Relaxed structures from a DFT study of one Xe atom in hydrogenated amorphous silicon carbonitride (SiCN:H) with 39% H (modelled as Si36N22C28H54)

They can include metastable forms, forms that only their symmetry keeps from distorting, and reference structures, such as a clean host or a free molecule. Many lattices were held, and may come from another functional. Learned potentials proposed many of the starting structures, and made any amorphous part.

A cell of the film with one added Xe (28 C, 54 H, 22 N, 36 Si and 1 Xe atoms), relaxed in r2SCAN+rVV10:
141
Lattice="11.2074 -0.1609 0 -0.1613 11.5685 -0.4409 -0.002 -0.445 11.0987" pbc="T T T"
C 0.994 7.961 -0.177
C 5.547 8.333 -0.231
Si 3.706 2.125 -0.017
H 0.101 8.526 0.132
N 6.455 10.959 0.139
N 3.3 3.808 0.249
N 8.096 6.774 0.205
C 5.602 2.385 0.326
Si 4.646 6.845 0.428
Si 7.41 5.201 0.494
N 5.678 5.439 0.716
H 1.531 7.619 0.702
H 9.95 11.226 0.724
H 6.273 0.312 0.806
N 8.987 10.913 0.804
Si 2.854 11.002 0.852
H 8.468 7.264 1.013
Si 5.818 9.657 0.999
Si 4.846 3.972 1.084
H 5.885 1.807 1.216
N 3.175 1.169 1.331
H 0.574 10.942 1.427
N 4.309 10.22 1.678
H 7.657 3.198 1.846
H 3.029 8.078 1.782
H 0.251 2.238 1.991
C 8.003 4.231 1.995
C 3.682 7.225 1.957
N 7.163 9.204 1.996
C 1.445 10.62 1.999
H 9.094 4.184 2.071
H 3.063 6.352 2.193
H 1.338 9.541 2.175
Si 8.606 10.103 2.302
H 9.755 9.211 2.482
H 7.028 8.406 2.614
H 0.551 4.797 2.663
C 4.258 3.598 2.785
H 4.298 7.464 2.821
Si 3.467 1.906 2.939
H 7.596 4.582 2.948
H 10.667 -0.221 3.039
H 3.542 4.388 3.045
H 5.739 1.247 3.317
Si 4.478 10.716 3.345
Si 0.437 2.569 3.432
Xe 9.489 6.774 3.416
H 5.043 3.617 3.541
N 0.459 4.286 3.535
Si 1.589 11.372 3.722
C 4.793 0.955 3.793
H 1.291 7.199 3.862
H 5.848 7.461 3.866
N 8.513 10.938 3.913
C 1.986 1.732 4.099
H 3.854 6.096 4.17
H 9.442 2.31 4.27
N 5.852 10.083 4.289
N 2.985 10.51 4.259
Si 10.246 0.086 4.406
N 10.323 1.821 4.427
H 7.176 1.913 4.666
N 0.23 11.142 4.841
H 5.15 4.688 4.911
C 1.356 6.821 4.892
Si 5.774 8.468 4.966
Si 7.143 11.102 5.016
Si 0.579 5.104 5.054
Si 3.186 6.78 5.274
H 8.212 8.308 5.374
H 9.371 4.489 5.492
H 0.817 7.543 5.518
Si 5.017 1.275 5.607
C 6.871 1.375 5.573
C 4.072 8.376 5.792
Si 2.26 2.516 5.859
Si 3.417 10.166 5.889
N 1.668 4.143 5.978
H 7.309 4.563 6.003
C 10.183 4.971 6.045
H 7.349 6.894 6.031
C 7.353 7.991 5.975
Si 4.903 4.375 6.334
H 9.844 5.975 6.321
C 4.06 2.641 6.442
H 9.547 1.972 6.562
N 4.695 -0.097 6.702
C 6.727 4.164 6.844
H 0.209 2.162 6.874
C 3.741 5.806 6.873
C 7.311 10.673 6.91
Si 0.757 -0.129 6.993
H 10.32 4.405 6.973
C 1.157 1.672 7.138
Si 7.242 2.36 7.106
C 2.072 10.413 7.156
H 1.63 9.424 7.312
Si 2.136 5.006 7.41
Si 4.236 7.508 7.425
H 10.141 9.735 7.439
C 8.994 1.899 7.503
H 1.154 6.106 7.634
Si 7.208 8.89 7.597
C 10.342 10.798 7.644
H 6.991 4.779 7.71
Si 5.86 -0.166 7.999
N 5.702 8.145 8.068
Si 8.85 0.154 8.198
Si 4.457 2.28 8.271
H 9.513 2.495 8.262
C 6.149 1.601 8.43
H 0.72 8.766 8.732
H 10.776 10.804 8.66
Si 1.593 2.26 8.832
N 2.054 3.957 8.798
N 3.29 8.113 8.797
Si 2.961 11.02 8.766
N 4.661 3.847 8.974
C 4.769 10.597 8.964
H 6.994 6.267 9.135
H 7.89 4.088 9.239
C 3.14 1.315 9.345
H 5.586 4.098 9.305
H 9.15 8.633 9.264
Si 4.82 8.795 9.395
C 8.072 8.846 9.366
H 3.297 6.61 9.67
Si 1.848 8.601 9.676
H 0.469 2.063 9.794
Si 3.31 4.318 9.932
C 8.361 0.504 10.009
Si 6.971 1.885 10.084
C 7.867 3.569 10.202
Si 7.232 7.32 10.156
H 5.153 -0.345 10.269
N 2.387 10.163 10.284
H 8.93 3.36 10.413
N 3.452 5.91 10.399
H 0.64 6.628 10.382
H 9.263 0.961 10.455
Si 7.979 10.468 10.487

A cell of the film with one added Xe (28 C, 54 H, 22 N, 36 Si and 1 Xe atoms), relaxed in r2SCAN+rVV10:
141
Lattice="11.5256 -0.1591 -0.205 -0.1579 11.5632 0.3042 -0.2046 0.3051 11.4798" pbc="T T T"
H 8.893 4.107 0.028
C 0.451 6.865 0.174
H 10.521 9.055 0.244
H 0.014 3.503 0.32
C 5.879 3.805 0.277
C 5.547 7.563 0.34
Si 0.405 8.759 0.3
Si 5.944 1.955 0.38
H 8.156 1.134 0.513
H 1.455 6.562 0.502
H 4.883 4.157 0.579
H 5.353 6.536 0.688
Si 10.75 5.522 0.782
H 6.612 4.286 0.935
C -0.03 3.979 1.309
N 2.254 2.066 1.544
H 10.7 3.281 1.645
N 5.716 10.338 1.574
N 1.266 9.383 1.699
Si 2.964 9.651 1.695
H 2.605 4.6 1.818
Si 5.633 8.614 1.929
N 5.623 1.452 1.983
H 8.982 6.078 2.05
H 7.884 8.374 2.078
H 10.012 9.018 2.145
Si 1.563 3.595 2.183
N 9.99 6.176 2.191
H 3.627 7.335 2.282
H 4.976 2.148 2.358
H 1.464 6.309 2.649
N 3.36 11.132 2.577
C 3.912 8.322 2.695
Si 5.095 11.392 2.75
H 0.035 0.481 2.824
Si 2.495 0.855 2.807
H 7.576 5.339 2.806
N 7.12 8.334 2.755
H 4.643 4.769 3.057
C 10.474 8.897 3.131
H 6.709 2.734 3.277
Si 0.645 9.709 3.298
H 8.307 0.936 3.418
Si 10.273 7.102 3.626
C 0.735 11.581 3.64
H 9.06 3.495 3.651
H 9.894 9.531 3.799
N 3.334 1.73 4.099
C 1.226 3.927 4.118
Si 1.492 5.818 4.051
C 6.261 2.861 4.262
Si 7.897 5.505 4.252
H 0.726 0.176 4.413
Si 5.252 4.41 4.367
Si 3.151 8.192 4.431
Si 7.615 8.536 4.391
Si 7.65 0.123 4.479
N 1.498 8.75 4.471
C 5.668 11.307 4.473
Si 5.022 1.434 4.633
C 9.046 3.961 4.654
C 8.737 7.095 4.664
N 2.88 6.478 4.848
N 8.226 10.122 4.878
Si 10.988 4.4 4.994
N 6.315 5.637 4.963
C -0.016 6.42 4.967
Si 2.557 2.977 5.164
N 6.216 8.383 5.344
Si 7.669 2.876 5.539
H 9.059 10.095 5.46
C 4.026 4.062 5.69
H 9.074 6.99 5.703
Si 5.421 9.877 5.714
H 11.052 9.947 5.805
Si 0.732 7.966 5.858
C 3.756 9.206 5.894
N 7.776 1.133 5.952
H 2.991 9.977 5.958
Si 6.03 6.872 6.142
Si 3.362 5.624 6.317
H 2.347 11.399 6.309
C 4.879 1.395 6.415
H 11.29 3.914 6.361
H 9.974 8.661 6.397
C 11.004 9.01 6.373
Si 3.182 0.749 6.95
H 0.991 1.929 6.908
C 2.041 2.251 6.895
Si 5.053 3.167 6.974
N 4.523 6.715 6.968
Si 6.45 0.704 7.052
C 6.891 3.651 7.066
H 7.026 4.731 7.086
H 7.104 6.752 7.153
N 1.862 7.796 7.233
Si 3.584 8.128 7.39
C 6.065 10.455 7.355
N 2.32 5.039 7.59
H -0.232 9.419 7.601
H 6.963 9.882 7.615
H 7.292 3.26 8.002
H 1.336 7.666 8.095
H 1.862 5.725 8.175
Si 2.547 3.457 8.293
N 4.242 3.103 8.509
N 6.341 1.321 8.687
Si 4.921 10.296 8.801
H 9.038 11.395 8.755
N 4.154 8.72 8.934
C 3.462 11.556 8.885
Xe 8.763 8.197 9.139
Si 4.641 1.543 9.168
C 9.068 0.3 9.433
H 9.552 1.285 9.401
H 0.99 8.908 9.445
H -0.126 10.258 9.622
Si 7.28 0.524 9.894
C 1.994 3.436 10.125
H 9.416 5.192 10.109
C 0.748 9.769 10.073
H 0.897 3.43 10.207
Si 2.212 10.922 10.234
C 6.024 10.586 10.299
H 2.32 4.435 10.467
H 9.43 11.243 10.478
H 0.218 6.927 10.578
H 5.852 4.447 10.729
H 2.904 7.277 10.688
Si 3.91 8.373 10.657
H 6.475 9.682 10.706
N 1.652 0.691 10.753
H 0.647 0.673 10.891
C 4.373 1.4 10.975
C 9.106 5.361 11.147
H 8.289 6.088 11.136
N 7.212 1.535 11.301
Si 2.547 2.032 11.331
H 6.31 7.81 11.304
C 3.304 9.978 11.401
Si 4.767 11.096 11.549

A cell of the film with one added Xe (28 C, 54 H, 22 N, 36 Si and 1 Xe atoms), relaxed in r2SCAN+rVV10:
141
Lattice="11.5256 -0.1591 -0.205 -0.1579 11.5632 0.3042 -0.2046 0.3051 11.4798" pbc="T T T"
H 11.471 3.375 0.07
C 6.025 3.751 0.232
C 0.597 6.919 0.24
H 10.488 8.976 0.244
Si 6.018 1.9 0.349
Si 0.408 8.795 0.311
C 5.48 7.542 0.354
H 8.182 0.971 0.509
H 5.049 4.143 0.55
Si 10.807 5.63 0.747
H 5.252 6.525 0.71
H 1.576 6.67 0.663
H 6.786 4.204 0.878
C 11.436 3.869 1.05
N 2.232 2.085 1.537
H 10.62 3.365 1.595
N 5.682 10.319 1.57
N 1.226 9.452 1.723
Si 2.927 9.682 1.703
H 2.551 4.624 1.753
Si 5.585 8.601 1.935
N 5.684 1.433 1.96
H 9.007 6.142 1.996
Si 1.518 3.618 2.14
H 7.838 8.36 2.056
N 10.011 6.213 2.173
H 9.972 9.076 2.188
H 5.075 2.161 2.335
H 3.557 7.36 2.294
N 3.349 11.167 2.565
H 1.476 6.332 2.651
C 3.858 8.342 2.707
N 7.084 8.32 2.745
Si 5.088 11.395 2.74
Si 2.48 0.882 2.809
H 7.575 5.342 2.802
H 0.021 0.512 2.86
H 4.653 4.796 3.056
C 10.454 8.928 3.161
H 6.708 2.741 3.274
Si 0.617 9.745 3.334
H 8.284 0.941 3.401
H 9.047 3.487 3.645
Si 10.27 7.121 3.621
C 0.725 11.614 3.673
H 9.89 9.544 3.857
Si 1.486 5.825 4.042
N 3.328 1.745 4.097
C 1.213 3.934 4.081
Si 7.899 5.507 4.247
C 6.252 2.864 4.255
H 0.725 0.215 4.446
Si 5.254 4.422 4.368
Si 3.11 8.212 4.45
Si 7.593 8.534 4.374
Si 7.628 0.129 4.462
N 1.451 8.773 4.517
C 5.648 11.31 4.467
Si 5.01 1.436 4.63
C 9.043 3.958 4.646
C 8.728 7.101 4.652
N 2.861 6.491 4.858
N 8.196 10.128 4.861
Si 10.992 4.398 4.952
N 6.324 5.636 4.979
C -0.026 6.416 4.95
Si 2.545 2.991 5.151
N 6.195 8.382 5.327
Si 7.661 2.874 5.533
H 9.023 10.128 5.453
C 4.016 4.07 5.68
H 9.062 7.006 5.693
Si 5.407 9.875 5.708
N 7.767 1.128 5.94
Si 0.707 7.928 5.89
C 3.739 9.214 5.904
H 9.976 8.838 6.033
H 2.978 9.988 5.983
Si 6.035 6.882 6.15
H 11.349 3.909 6.295
Si 3.36 5.63 6.319
H 2.332 11.417 6.303
C 4.878 1.389 6.412
C 10.922 8.78 6.559
Si 3.172 0.761 6.947
H 0.991 1.952 6.923
C 2.042 2.272 6.9
Si 6.45 0.687 7.046
Si 5.044 3.164 6.956
N 4.524 6.719 6.966
H -0.221 9.948 6.96
C 6.872 3.642 7.056
H 7.021 4.719 7.108
H 7.112 6.809 7.177
N 1.857 7.779 7.245
Si 3.572 8.123 7.39
C 6.056 10.437 7.355
H 10.7 8.321 7.532
N 2.335 5.046 7.607
H 6.947 9.854 7.626
H 7.24 3.222 7.991
H 1.346 7.664 8.117
H 1.924 5.74 8.217
Si 2.572 3.469 8.311
N 4.266 3.09 8.503
N 6.371 1.279 8.691
H 9.072 11.608 8.68
Xe 10.091 3.032 8.76
Si 4.884 10.283 8.788
N 4.117 8.716 8.933
C 3.45 11.562 8.878
Si 4.662 1.53 9.162
H 0.933 8.959 9.443
H -0.176 10.308 9.628
C 8.818 11.361 9.717
H 8.844 10.27 9.816
Si 7.27 0.397 9.881
H 9.595 5.782 9.937
H 9.76 0.211 10.055
C 0.7 9.821 10.073
C 2.134 3.514 10.175
Si 2.184 10.95 10.226
C 5.953 10.527 10.296
H 1.074 3.713 10.362
H 2.669 4.437 10.464
N 1.659 0.749 10.727
H 5.991 4.386 10.68
H 0.455 6.933 10.659
H 2.867 7.272 10.655
Si 3.861 8.374 10.654
H 6.405 9.609 10.669
H 0.667 0.717 10.937
C 4.399 1.388 10.972
C 9.221 5.905 10.958
H 8.685 6.864 10.992
H 8.491 5.108 11.136
N 7.272 1.431 11.272
Si 2.582 2.058 11.337
H 6.244 7.753 11.326
C 3.249 9.979 11.404
Si 4.73 11.071 11.547

A cell of the film with one added Xe (28 C, 54 H, 22 N, 36 Si and 1 Xe atoms), relaxed in r2SCAN+rVV10:
141
Lattice="11.5256 -0.1591 -0.205 -0.1579 11.5632 0.3042 -0.2046 0.3051 11.4798" pbc="T T T"
C 0.477 6.854 0.207
H 10.505 9.005 0.239
H -0.01 3.543 0.277
C 5.826 3.798 0.259
C 5.541 7.555 0.336
Si 0.405 8.745 0.309
Si 5.941 1.949 0.357
H 8.16 1.15 0.489
H 4.791 4.105 0.467
H 8.45 4.83 0.526
H 1.466 6.555 0.582
H 5.338 6.533 0.691
Si 10.741 5.545 0.804
H 6.463 4.296 0.998
C -0.064 3.982 1.283
N 2.25 2.07 1.519
H 10.669 3.259 1.599
N 5.716 10.336 1.56
H 2.574 4.611 1.737
N 1.26 9.391 1.703
Si 2.96 9.654 1.687
Si 5.632 8.613 1.92
N 5.636 1.452 1.964
Si 1.549 3.602 2.141
H 9.017 6.186 2.061
H 7.885 8.405 2.054
N 10.023 6.207 2.229
H 10.002 9.045 2.197
H 5.003 2.155 2.348
H 3.624 7.341 2.282
H 1.49 6.331 2.643
N 3.365 11.14 2.559
C 3.911 8.329 2.691
N 7.127 8.339 2.736
Si 5.101 11.394 2.735
H 0.046 0.487 2.822
Si 2.504 0.866 2.79
H 7.589 5.346 2.805
H 4.676 4.796 3.057
C 10.489 8.921 3.171
H 6.728 2.739 3.267
Si 0.657 9.722 3.311
H 8.318 0.936 3.404
H 9.071 3.494 3.641
C 0.75 11.595 3.64
Si 10.301 7.124 3.659
H 9.931 9.555 3.856
Si 1.514 5.827 4.037
N 3.353 1.74 4.074
C 1.246 3.933 4.074
Si 7.923 5.509 4.248
C 6.279 2.864 4.251
H 0.743 0.197 4.412
Si 5.279 4.42 4.367
Si 3.16 8.199 4.432
Si 7.621 8.538 4.372
Si 7.66 0.125 4.466
N 1.505 8.758 4.486
C 5.677 11.309 4.458
Si 5.037 1.437 4.618
C 9.067 3.961 4.644
C 8.747 7.105 4.66
N 2.901 6.482 4.841
N 8.228 10.123 4.87
Si 11.022 4.385 4.953
N 6.348 5.635 4.981
C 0.013 6.414 4.971
Si 2.573 2.983 5.136
N 6.218 8.382 5.318
Si 7.686 2.875 5.531
H 9.053 10.096 5.463
C 4.043 4.062 5.678
H 9.052 7.011 5.708
Si 5.435 9.877 5.702
N 7.788 1.131 5.94
Si 0.745 7.962 5.873
C 3.771 9.209 5.893
H 3.005 9.977 5.966
H 11.113 9.965 5.974
Si 6.054 6.883 6.146
H 11.358 3.833 6.282
Si 3.382 5.625 6.308
H 9.955 8.657 6.336
H 2.356 11.403 6.278
C 4.891 1.387 6.4
C 10.995 8.97 6.423
Si 3.19 0.746 6.927
H 1.003 1.929 6.878
C 2.053 2.252 6.867
Si 6.463 0.694 7.039
Si 5.064 3.159 6.963
N 4.543 6.712 6.964
C 6.903 3.644 7.062
H 7.035 4.723 7.09
H 7.124 6.818 7.178
N 1.884 7.797 7.235
C 6.084 10.442 7.348
Si 3.603 8.125 7.386
H 11.206 9.088 7.488
N 2.335 5.038 7.576
H 6.979 9.864 7.616
H 7.301 3.245 7.996
Xe 10.129 5.926 8.127
H 1.367 7.654 8.101
H 1.886 5.724 8.168
Si 2.555 3.453 8.272
N 4.248 3.093 8.495
N 6.347 1.309 8.674
Si 4.926 10.289 8.788
H 8.977 11.124 8.836
N 4.163 8.714 8.93
C 3.461 11.545 8.864
H 9.583 1.123 9.242
Si 4.643 1.531 9.151
C 9.05 0.183 9.43
H 0.988 8.88 9.461
H -0.139 10.225 9.621
Si 7.277 0.506 9.884
C 1.991 3.426 10.1
C 0.74 9.749 10.076
H 0.894 3.412 10.179
Si 2.206 10.91 10.219
C 6.019 10.574 10.29
H 2.308 4.428 10.444
H 9.08 4.753 10.521
H 0.295 6.899 10.618
Si 3.908 8.366 10.65
H 9.396 11.217 10.553
N 1.649 0.684 10.732
H 5.884 4.469 10.741
H 2.902 7.27 10.673
H 6.48 9.665 10.68
H 8.541 6.415 10.828
H 0.645 0.663 10.878
C 4.373 1.385 10.957
N 7.216 1.541 11.275
Si 2.546 2.025 11.309
C 8.979 5.522 11.288
H 6.304 7.791 11.302
C 3.296 9.97 11.392
Si 4.762 11.083 11.536

A cell of the film with one added Xe (28 C, 54 H, 22 N, 36 Si and 1 Xe atoms), relaxed in r2SCAN+rVV10:
141
Lattice="11.5256 -0.1591 -0.205 -0.1579 11.5632 0.3042 -0.2046 0.3051 11.4798" pbc="T T T"
H 8.233 1.868 -0.085
H 11.461 3.353 0.111
H 10.5 8.925 0.232
C 0.604 6.885 0.251
C 5.502 7.513 0.323
Si 0.426 8.761 0.316
Si 5.901 1.977 0.383
C 5.809 3.828 0.36
H 5.304 6.475 0.627
H 1.583 6.621 0.667
H 4.844 4.151 0.773
Si 10.809 5.605 0.762
Xe 10.172 0.341 1.023
H 6.589 4.292 0.977
C 11.428 3.857 1.085
N 2.143 2.03 1.544
H 10.606 3.375 1.637
N 5.677 10.24 1.564
N 1.24 9.437 1.724
Si 2.944 9.666 1.695
H 2.552 4.558 1.815
Si 5.582 8.534 1.925
N 5.795 1.347 1.977
H 8.995 6.117 2.008
H 7.833 8.31 2.062
Si 1.489 3.576 2.182
N 9.999 6.203 2.174
H 10.022 8.974 2.155
H 3.52 7.331 2.278
H 6.691 1.48 2.442
N 3.377 11.168 2.535
H 1.458 6.291 2.673
C 3.852 8.301 2.698
Si 5.111 11.336 2.728
Si 2.492 0.862 2.816
H 7.562 5.338 2.825
N 7.078 8.268 2.75
H 4.626 4.835 3.1
C 10.468 8.887 3.15
H 6.679 2.957 3.254
Si 0.635 9.704 3.347
H 8.266 0.957 3.442
H 0.099 0.524 3.538
Si 10.269 7.091 3.638
H 9.041 3.494 3.652
H 9.867 9.525 3.792
C 0.872 11.514 3.875
N 3.318 1.77 4.072
C 1.183 3.904 4.121
Si 1.471 5.792 4.068
C 6.243 2.902 4.248
Si 7.885 5.505 4.269
Si 5.223 4.442 4.402
Si 3.113 8.165 4.446
Si 7.589 8.521 4.375
Si 7.621 0.114 4.489
Si 5 1.468 4.546
N 1.454 8.7 4.506
C 5.651 11.3 4.462
C 9.031 3.952 4.659
C 8.726 7.094 4.667
N 8.207 10.122 4.842
N 2.856 6.456 4.872
H 1.132 11.442 4.942
Si 10.97 4.371 5.002
N 6.316 5.643 5.007
C -0.037 6.381 4.981
Si 2.537 2.976 5.161
N 6.197 8.384 5.338
H 9.076 10.126 5.369
Si 7.647 2.877 5.534
C 4 4.064 5.713
H 9.061 7.005 5.708
Si 5.395 9.873 5.706
N 7.745 1.132 5.942
Si 0.711 7.901 5.898
C 3.733 9.196 5.888
H 9.991 8.843 6.018
H 2.964 9.962 5.958
Si 6.031 6.888 6.174
C 4.853 1.401 6.349
Si 3.344 5.622 6.348
H 2.349 11.375 6.339
H 11.264 3.879 6.37
C 10.935 8.78 6.548
Si 3.179 0.758 6.942
H 0.971 1.911 6.896
C 2.018 2.244 6.89
H -0.199 9.947 6.939
Si 6.396 0.697 7.009
Si 5.031 3.15 6.978
N 4.516 6.715 6.984
C 6.871 3.642 7.07
H 7.008 4.72 7.102
H 7.103 6.823 7.205
N 1.864 7.775 7.257
C 6.046 10.444 7.345
Si 3.579 8.13 7.397
H 10.703 8.335 7.524
N 2.297 5.035 7.615
H 6.95 9.88 7.606
H 7.274 3.237 7.999
H 1.354 7.656 8.129
H 1.849 5.718 8.211
Si 2.515 3.446 8.299
N 4.208 3.088 8.512
H 8.76 11.49 8.466
N 6.263 1.31 8.626
Si 4.913 10.31 8.803
N 4.149 8.734 8.932
C 3.447 11.562 8.887
C 8.965 0.236 9.213
Si 4.602 1.541 9.191
H 9.61 1.122 9.259
H 0.937 8.899 9.448
H -0.165 10.256 9.622
Si 7.239 0.574 9.829
H 9.636 5.307 10.023
C 1.966 3.424 10.136
C 0.713 9.77 10.069
H 9.284 10.992 10.081
H 0.869 3.426 10.222
Si 2.187 10.912 10.213
C 6.015 10.617 10.306
H 2.301 4.421 10.477
H 2.881 7.263 10.629
Si 3.881 8.36 10.641
N 1.624 0.681 10.724
H 8.871 6.766 10.668
H 0.451 6.901 10.668
H 6.507 9.723 10.696
H 5.692 4.515 10.817
H 0.621 0.648 10.864
C 9.259 5.775 10.941
C 4.338 1.386 11.022
N 7.168 1.703 11.139
Si 2.495 2.014 11.346
H 8.409 5.173 11.285
H 6.27 7.784 11.294
C 3.269 9.961 11.39
Si 4.741 11.063 11.557

A cell of the film with one added Xe (28 C, 54 H, 22 N, 36 Si and 1 Xe atoms), relaxed in r2SCAN+rVV10:
141
Lattice="11.5256 -0.1591 -0.205 -0.1579 11.5632 0.3042 -0.2046 0.3051 11.4798" pbc="T T T"
H 8.877 4.143 0.045
H 10.524 9.071 0.241
H 0.012 3.519 0.313
C 5.879 3.823 0.268
C 5.551 7.58 0.331
Si 0.408 8.776 0.293
Si 5.947 1.973 0.371
H 8.164 1.16 0.5
H 1.458 6.579 0.492
H 4.879 4.171 0.561
H 5.356 6.554 0.68
Si 10.754 5.54 0.774
H 6.604 4.307 0.932
C -0.029 3.996 1.302
N 2.259 2.084 1.534
H 10.702 3.299 1.641
N 5.72 10.355 1.565
N 1.27 9.398 1.692
Si 2.968 9.668 1.686
H 2.606 4.619 1.806
Si 5.636 8.631 1.92
N 5.626 1.47 1.973
H 8.988 6.114 2.035
H 7.887 8.398 2.066
Si 1.566 3.612 2.172
N 9.996 6.196 2.185
H 10.003 9.05 2.157
H 4.978 2.165 2.347
H 3.631 7.352 2.274
H 1.468 6.326 2.641
N 3.364 11.149 2.567
C 3.916 8.339 2.687
N 7.125 8.349 2.744
Si 5.099 11.41 2.74
H 0.042 0.494 2.804
Si 2.499 0.872 2.798
H 7.581 5.355 2.793
H 4.644 4.784 3.047
C 10.481 8.916 3.134
H 6.712 2.752 3.267
Si 0.651 9.725 3.292
H 8.309 0.956 3.408
H 9.064 3.512 3.641
Si 10.279 7.119 3.62
C 0.739 11.598 3.628
H 9.918 9.547 3.818
Si 1.496 5.834 4.042
N 3.338 1.747 4.09
C 1.231 3.944 4.108
Si 7.901 5.523 4.238
C 6.264 2.878 4.252
H 0.722 0.197 4.399
Si 5.255 4.427 4.357
Si 3.155 8.21 4.423
Si 7.62 8.555 4.38
Si 7.652 0.143 4.469
N 1.501 8.766 4.466
C 5.671 11.325 4.464
Si 5.026 1.452 4.624
C 9.05 3.979 4.643
C 8.74 7.111 4.655
N 2.885 6.495 4.839
N 6.318 5.656 4.949
N 8.228 10.143 4.866
Si 10.992 4.416 4.984
C -0.011 6.434 4.96
Si 2.561 2.994 5.155
N 6.221 8.402 5.333
H 9.078 10.128 5.424
Si 7.673 2.895 5.529
C 4.03 4.079 5.681
H 9.073 7.003 5.695
Si 5.425 9.896 5.704
N 7.779 1.152 5.942
Si 0.738 7.978 5.853
C 3.761 9.224 5.885
H 11.159 9.995 5.94
H 2.996 9.994 5.951
Si 6.036 6.89 6.13
Si 3.367 5.641 6.309
H 9.964 8.714 6.273
H 2.351 11.417 6.298
C 4.883 1.412 6.406
H 11.294 3.927 6.351
C 11.006 9.003 6.385
Si 3.186 0.766 6.941
H 0.995 1.946 6.899
C 2.045 2.269 6.886
Si 6.454 0.722 7.042
Si 5.057 3.184 6.965
N 4.53 6.732 6.958
C 6.895 3.67 7.056
H 7.029 4.75 7.076
H 7.111 6.77 7.14
N 1.87 7.813 7.225
C 6.07 10.473 7.346
Si 3.592 8.145 7.381
H 11.199 9.118 7.453
N 2.325 5.057 7.582
H 6.969 9.902 7.603
H 7.297 3.278 7.992
H 1.346 7.685 8.088
H 1.869 5.743 8.168
Si 2.551 3.475 8.284
N 4.245 3.12 8.5
N 6.345 1.339 8.678
Si 4.926 10.314 8.792
H 9.039 11.388 8.756
N 4.161 8.737 8.925
C 3.466 11.572 8.876
Xe 8.767 8.211 9.13
Si 4.645 1.56 9.159
C 9.071 0.314 9.423
H 9.554 1.298 9.37
H 0.997 8.924 9.44
H -0.12 10.273 9.611
Si 7.284 0.542 9.885
C 1.997 3.453 10.115
H 9.41 5.19 10.111
C 0.751 9.785 10.066
H 0.9 3.445 10.198
Si 2.216 10.939 10.226
C 6.028 10.604 10.291
H 2.322 4.452 10.458
H 9.435 11.273 10.48
H 0.22 6.945 10.569
Si 3.915 8.391 10.648
N 1.656 0.708 10.745
H 5.859 4.467 10.722
H 2.909 7.295 10.678
H 6.479 9.7 10.697
H 0.651 0.691 10.879
C 4.378 1.417 10.965
C 9.105 5.383 11.146
H 8.3 6.123 11.123
N 7.216 1.554 11.291
Si 2.551 2.049 11.322
H 6.314 7.826 11.297
C 3.308 9.995 11.392
Si 4.771 11.113 11.541
C 0.249 7.187 11.645
